Relaxed crystal structures

Sr4Fe6O12Te (I-43m), relaxed in r2SCAN:
{"group": "I-43m", "cell": {"a": 9.683}, "sites": [["Sr", "8c", 0.198, 0.198, 0.198], ["Fe", "12d", 0.25, 0.5, 0], ["O", "24g", 0.1563, 0.1563, 0.4445], ["Te", "2a", 0, 0, 0]]}

Sr2YFe3O8 (P4/mmm), relaxed in r2SCAN:
{"group": "P4/mmm", "cell": {"a": 3.853, "c": 11.636}, "sites": [["Y", "1d", 0.5, 0.5, 0.5], ["Sr", "2h", 0.5, 0.5, 0.1533], ["Fe", "1a", 0, 0, 0], ["Fe", "2g", 0, 0, 0.3376], ["O", "2g", 0, 0, 0.1802], ["O", "4i", 0, 0.5, 0.3798], ["O", "2f", 0, 0.5, 0]]}

Sr2Fe3O6Te (I-42m), relaxed in r2SCAN:
{"group": "I-42m", "cell": {"a": 9.788, "c": 10.188}, "sites": [["Sr", "8i", 0.2384, 0.2384, 0.241], ["Fe", "4d", 0, 0.5, 0.25], ["Fe", "8g", 0.2525, 0, 0.5], ["O", "8i", 0.1689, 0.1689, 0.4691], ["O", "16j", 0.4683, 0.1634, 0.1618], ["Te", "4e", 0, 0, 0.1365]]}

Sr2Fe3PoO6 (I-42m), relaxed in r2SCAN:
{"group": "I-42m", "cell": {"a": 9.75, "c": 10.029}, "sites": [["Sr", "8i", 0.2473, 0.2473, 0.2472], ["Fe", "4d", 0, 0.5, 0.25], ["Fe", "8g", 0.2513, 0, 0.5], ["O", "8i", 0.1712, 0.1712, 0.4894], ["O", "16j", 0.4889, 0.1652, 0.1639], ["Po", "4e", 0, 0, 0.1464]]}

Sr2Fe3O6Te (I4/mmm), relaxed in r2SCAN:
{"group": "I4/mmm", "cell": {"a": 9.691, "c": 10.049}, "sites": [["Sr", "8f", 0.25, 0.25, 0.25], ["Fe", "4d", 0, 0.5, 0.25], ["Fe", "8j", 0.2483, 0.5, 0], ["O", "8h", 0.3269, 0.3269, 0], ["O", "16n", 0, 0.3332, 0.335], ["Te", "4e", 0, 0, 0.1381]]}

Sr2Fe3O6Te (I4/mmm), relaxed in HSE06:
{"group": "I4/mmm", "cell": {"a": 9.731, "c": 10.109}, "sites": [["Sr", "8f", 0.25, 0.25, 0.25], ["Fe", "4d", 0, 0.5, 0.25], ["Fe", "8j", 0.2478, 0.5, 0], ["O", "8h", 0.3282, 0.3282, 0], ["O", "16n", 0, 0.3337, 0.3355], ["Te", "4e", 0, 0, 0.1361]]}

BaSr3Fe6O12Te2 (C2/m), relaxed in r2SCAN:
{"group": "C2/m", "cell": {"a": 10.067, "b": 13.838, "c": 8.599, "beta": 126.73}, "sites": [["Ba", "2d", 0.5, 0, 0.5], ["Sr", "2c", 0, 0, 0.5], ["Sr", "4e", 0.25, 0.25, 0], ["Fe", "4h", 0, 0.2477, 0.5], ["Fe", "8j", 0.3752, 0.1274, 0.7524], ["O", "4i", 0.3353, 0, 0.6746], ["O", "4g", 0, 0.322, 0], ["O", "8j", 0.5089, 0.1721, 0.3364], ["O", "8j", 0.8327, 0.1649, 0.3306], ["Te", "4i", 0.1288, 0, -0.0168]]}

Sr2Fe3O6Se (I-42m), relaxed in HSE06:
{"group": "I-42m", "cell": {"a": 9.753, "c": 9.952}, "sites": [["Sr", "8i", 0.2155, 0.2155, 0.2178], ["Fe", "4d", 0, 0.5, 0.25], ["Fe", "8g", 0.2513, 0, 0.5], ["O", "8i", 0.16, 0.16, 0.4545], ["O", "16j", 0.4532, 0.1562, 0.1557], ["Se", "4e", 0, 0, 0.1197]]}

Sr4Fe6PoO12Te (I4mm), relaxed in r2SCAN:
{"group": "I4mm", "cell": {"a": 9.717, "c": 10.029}, "sites": [["Sr", "8c", 0.2529, 0.2529, 0.25], ["Fe", "4b", 0, 0.5, 0.2479], ["Fe", "8d", 0.2514, 0, 0.4983], ["O", "8c", 0.3274, 0.3274, -0.002], ["O", "8d", 0.3341, 0, 0.3338], ["O", "8d", 0.3329, 0, 0.6637], ["Te", "2a", 0, 0, 0.8534], ["Po", "2a", 0, 0, 0.1383]]}

Sr2Fe3PoO6 (P42/mmc), relaxed in r2SCAN:
{"group": "P4_2/mmc", "cell": {"a": 9.886, "c": 9.746}, "sites": [["Sr", "8n", 0.2522, 0.2522, 0.25], ["Fe", "4j", 0.2497, 0, 0], ["Fe", "4k", 0.2483, 0.5, 0.5], ["Fe", "2e", 0, 0, 0.25], ["Fe", "2f", 0.5, 0.5, 0.25], ["O", "8q", 0.334, 0.835, 0], ["O", "8o", 0, 0.8302, 0.3289], ["O", "8p", 0.3335, 0.5, 0.3333], ["Po", "4m", 0.1484, 0.5, 0]]}

Sr2Fe3PoO6 (Fmm2), relaxed in r2SCAN:
{"group": "Fmm2", "cell": {"a": 13.714, "b": 13.388, "c": 10.264}, "sites": [["Sr", "8d", 0.2178, 0, 0.245], ["Sr", "8c", 0, 0.2106, 0.7854], ["Fe", "8b", 0.25, 0.25, 0.2499], ["Fe", "16e", 0.1235, 0.1323, 0.5029], ["O", "8d", 0.1411, 0, 0.4636], ["O", "8c", 0, 0.1806, 0.5414], ["O", "16e", 0.3116, 0.1498, 0.1588], ["O", "16e", 0.1498, 0.3139, 0.8388], ["Po", "8d", 0.1054, 0, 0.964]]}
